Relaxed structures from a DFT study of the reaction Mg* + GaCl3(g) → [1 Ga in Mg's place, with 1 Cl adsorbed]* + MgCl2(g) at a top Mg atom (originally bonded to 5 O) on bare MgO(100)

They can include metastable forms and reference structures, such as a clean host or a free molecule. Learned potentials proposed many of the starting structures, and made any amorphous part.

A slab (ClGaMg47O48), relaxed in r2SCAN+rVV10 with the first 32 atoms held:
97
Lattice="11.8655 0 0 0 11.8655 0 0 0 25" pbc="T T F"
O 1.464 1.476 6
O 4.431 1.476 6
O 7.397 1.476 6
O 10.364 1.476 6
Mg 2.948 2.96 6.04
Mg 5.915 2.96 6.04
Mg 8.881 2.96 6.04
Mg 11.847 2.96 6.04
O 1.464 4.442 6
O 4.431 4.442 6
O 7.397 4.442 6
O 10.364 4.442 6
Mg 2.948 5.926 6.04
Mg 5.915 5.926 6.04
Mg 8.881 5.926 6.04
Mg 11.847 5.926 6.04
O 1.464 7.408 6
O 4.431 7.408 6
O 7.397 7.408 6
O 10.364 7.408 6
Mg 2.948 8.892 6.04
Mg 5.915 8.892 6.04
Mg 8.881 8.892 6.04
Mg 11.847 8.892 6.04
O 1.464 10.375 6
O 4.431 10.375 6
O 7.397 10.375 6
O 10.364 10.375 6
Mg 2.948 11.859 6.04
Mg 5.915 11.859 6.04
Mg 8.881 11.859 6.04
Mg 11.847 11.859 6.04
Mg 1.467 1.477 8.12
Mg 4.44 1.485 8.115
Mg 7.389 1.485 8.115
Mg 10.361 1.478 8.12
O 2.945 2.959 8.116
O 5.914 2.959 8.139
O 8.884 2.959 8.116
O 11.847 2.959 8.126
Mg 1.467 4.441 8.12
Mg 4.44 4.433 8.115
Mg 7.389 4.433 8.115
Mg 10.361 4.441 8.12
O 2.95 5.923 8.124
O 5.914 5.929 8.116
O 8.878 5.923 8.124
O 11.847 5.924 8.122
Mg 1.464 7.409 8.12
Mg 4.432 7.406 8.12
Mg 7.396 7.406 8.12
Mg 10.364 7.409 8.12
O 2.949 8.892 8.122
O 5.914 8.892 8.126
O 8.879 8.892 8.122
O 11.847 8.892 8.119
Mg 1.465 10.375 8.12
Mg 4.433 10.378 8.12
Mg 7.396 10.378 8.121
Mg 10.364 10.375 8.121
O 2.95 11.861 8.124
O 5.914 11.855 8.116
O 8.879 11.861 8.124
O 11.847 11.86 8.122
O 1.476 1.474 10.241
O 4.471 1.516 10.188
O 7.357 1.516 10.188
O 10.353 1.474 10.241
Mg 2.947 2.959 10.208
Mg 8.881 2.959 10.208
Mg 11.847 2.959 10.207
O 1.475 4.444 10.241
O 4.471 4.402 10.188
O 7.358 4.403 10.188
O 10.353 4.444 10.24
Mg 2.941 5.933 10.201
Mg 5.915 5.926 10.208
Mg 8.887 5.932 10.201
Mg 11.847 5.927 10.204
O 1.464 7.409 10.237
O 4.429 7.398 10.24
O 7.399 7.398 10.241
O 10.364 7.409 10.237
Mg 2.945 8.892 10.204
Mg 5.914 8.892 10.207
Mg 8.882 8.892 10.205
Mg 11.847 8.892 10.203
O 1.464 10.374 10.237
O 4.429 10.386 10.24
O 7.4 10.386 10.241
O 10.364 10.375 10.237
Mg 2.942 11.852 10.201
Mg 5.915 11.858 10.208
Mg 8.889 11.851 10.201
Mg 11.848 11.856 10.205
Ga 5.914 2.959 10.41
Cl 5.918 2.961 12.675

A slab (ClGaMg47O48), relaxed in r2SCAN+rVV10 with the first 32 atoms held:
97
Lattice="11.8655 0 0 0 11.8655 0 0 0 25" pbc="T T F"
O 1.464 1.476 6
O 4.431 1.476 6
O 7.397 1.476 6
O 10.364 1.476 6
Mg 2.948 2.96 6.04
Mg 5.915 2.96 6.04
Mg 8.881 2.96 6.04
Mg 11.847 2.96 6.04
O 1.464 4.442 6
O 4.431 4.442 6
O 7.397 4.442 6
O 10.364 4.442 6
Mg 2.948 5.926 6.04
Mg 5.915 5.926 6.04
Mg 8.881 5.926 6.04
Mg 11.847 5.926 6.04
O 1.464 7.408 6
O 4.431 7.408 6
O 7.397 7.408 6
O 10.364 7.408 6
Mg 2.948 8.892 6.04
Mg 5.915 8.892 6.04
Mg 8.881 8.892 6.04
Mg 11.847 8.892 6.04
O 1.464 10.375 6
O 4.431 10.375 6
O 7.397 10.375 6
O 10.364 10.375 6
Mg 2.948 11.859 6.04
Mg 5.915 11.859 6.04
Mg 8.881 11.859 6.04
Mg 11.847 11.859 6.04
O 5.922 0.003 8.121
Mg 4.397 1.442 8.111
Mg 1.478 1.456 8.139
Mg 7.409 1.454 8.1
Mg 10.375 1.472 8.122
O 2.958 2.967 8.121
O 5.929 2.974 8.124
O 8.872 2.962 8.12
O 11.84 2.965 8.123
Mg 1.465 4.433 8.126
Mg 10.372 4.441 8.12
Mg 4.409 4.454 8.1
Mg 7.415 4.46 8.092
O 2.954 5.919 8.128
O 5.917 5.917 8.12
O 8.875 5.92 8.131
O 11.846 5.922 8.124
Mg 1.463 7.418 8.122
Mg 4.427 7.42 8.122
Mg 7.395 7.417 8.12
Mg 10.371 7.416 8.12
O 2.948 8.882 8.119
O 5.92 8.885 8.123
O 8.877 8.89 8.123
O 11.842 8.887 8.115
Mg 1.479 10.39 8.14
Mg 4.411 10.389 8.139
Mg 7.388 10.376 8.126
Mg 10.373 10.373 8.122
O 2.952 11.862 8.118
O 8.874 11.864 8.128
O 11.837 11.858 8.119
Ga 5.914 2.959 10.098
O 1.448 1.489 10.197
O 10.338 1.474 10.24
O 4.551 1.596 10.168
O 7.339 1.552 10.225
Mg 2.93 2.922 10.243
Mg 11.856 2.948 10.211
Mg 8.902 2.954 10.2
O 1.483 4.446 10.244
O 4.507 4.384 10.225
O 7.324 4.369 10.228
O 10.343 4.447 10.244
Mg 2.926 5.945 10.206
Mg 5.909 5.947 10.2
Mg 11.853 5.93 10.208
Mg 8.907 5.952 10.203
O 1.463 7.402 10.234
O 4.429 7.383 10.24
O 7.402 7.388 10.244
O 10.364 7.409 10.237
Mg 2.942 8.907 10.221
Mg 5.903 8.9 10.211
Mg 8.885 8.898 10.208
Mg 11.852 8.896 10.209
O 1.44 10.35 10.216
O 4.445 10.358 10.197
O 7.402 10.393 10.244
O 10.357 10.373 10.234
Mg 5.878 11.841 10.243
Mg 8.9 11.836 10.206
Mg 11.862 11.853 10.22
Mg 2.903 11.813 10.512
Cl 3.191 0.236 12.823

A slab (ClGaMg47O48), relaxed in r2SCAN+rVV10 with the first 32 atoms held:
97
Lattice="11.8655 0 0 0 11.8655 0 0 0 25" pbc="T T F"
O 1.464 1.476 6
O 4.431 1.476 6
O 7.397 1.476 6
O 10.364 1.476 6
Mg 2.948 2.96 6.04
Mg 5.915 2.96 6.04
Mg 8.881 2.96 6.04
Mg 11.847 2.96 6.04
O 1.464 4.442 6
O 4.431 4.442 6
O 7.397 4.442 6
O 10.364 4.442 6
Mg 2.948 5.926 6.04
Mg 5.915 5.926 6.04
Mg 8.881 5.926 6.04
Mg 11.847 5.926 6.04
O 1.464 7.408 6
O 4.431 7.408 6
O 7.397 7.408 6
O 10.364 7.408 6
Mg 2.948 8.892 6.04
Mg 5.915 8.892 6.04
Mg 8.881 8.892 6.04
Mg 11.847 8.892 6.04
O 1.464 10.375 6
O 4.431 10.375 6
O 7.397 10.375 6
O 10.364 10.375 6
Mg 2.948 11.859 6.04
Mg 5.915 11.859 6.04
Mg 8.881 11.859 6.04
Mg 11.847 11.859 6.04
Mg 1.478 1.495 8.139
Mg 4.392 1.476 8.11
Mg 7.41 1.461 8.098
Mg 10.376 1.478 8.124
O 2.958 2.959 8.1
O 5.926 2.959 8.131
O 8.871 2.959 8.119
O 11.837 2.959 8.125
Mg 1.478 4.422 8.14
Mg 4.392 4.442 8.111
Mg 10.376 4.44 8.124
Mg 7.41 4.458 8.098
O 2.956 5.927 8.13
O 5.92 5.922 8.116
O 8.873 5.921 8.13
O 11.84 5.929 8.117
Mg 1.464 7.405 8.124
Mg 4.426 7.407 8.125
Mg 7.396 7.411 8.12
Mg 10.371 7.41 8.12
O 2.952 8.892 8.122
O 5.915 8.892 8.13
O 8.877 8.892 8.123
O 11.846 8.892 8.119
Mg 1.464 10.379 8.124
Mg 4.426 10.378 8.124
Mg 7.396 10.373 8.121
Mg 10.371 10.374 8.12
O 2.956 11.856 8.13
O 5.92 11.862 8.116
O 8.874 11.863 8.13
O 11.84 11.854 8.117
Ga 5.888 2.959 10.113
O 1.454 1.45 10.199
O 4.532 1.531 10.186
O 10.337 1.472 10.241
O 7.328 1.553 10.225
Mg 0.007 2.958 10.235
Mg 8.899 2.96 10.202
O 4.533 4.387 10.187
O 7.33 4.368 10.225
O 10.337 4.447 10.241
O 1.454 4.468 10.2
Mg 2.92 5.924 10.232
Mg 5.91 5.937 10.202
Mg 8.905 5.945 10.205
Mg 11.854 5.923 10.207
O 1.463 7.415 10.235
O 4.429 7.393 10.243
O 7.401 7.392 10.244
O 10.363 7.412 10.236
Mg 2.94 8.893 10.209
Mg 5.908 8.892 10.213
Mg 8.888 8.892 10.206
Mg 11.852 8.892 10.207
O 1.463 10.368 10.235
O 4.43 10.39 10.243
O 7.402 10.393 10.244
O 10.364 10.372 10.236
Mg 5.91 11.847 10.203
Mg 8.907 11.838 10.206
Mg 2.921 11.862 10.233
Mg 11.855 11.859 10.207
Mg 2.918 2.959 10.527
Cl 2.954 2.951 12.868
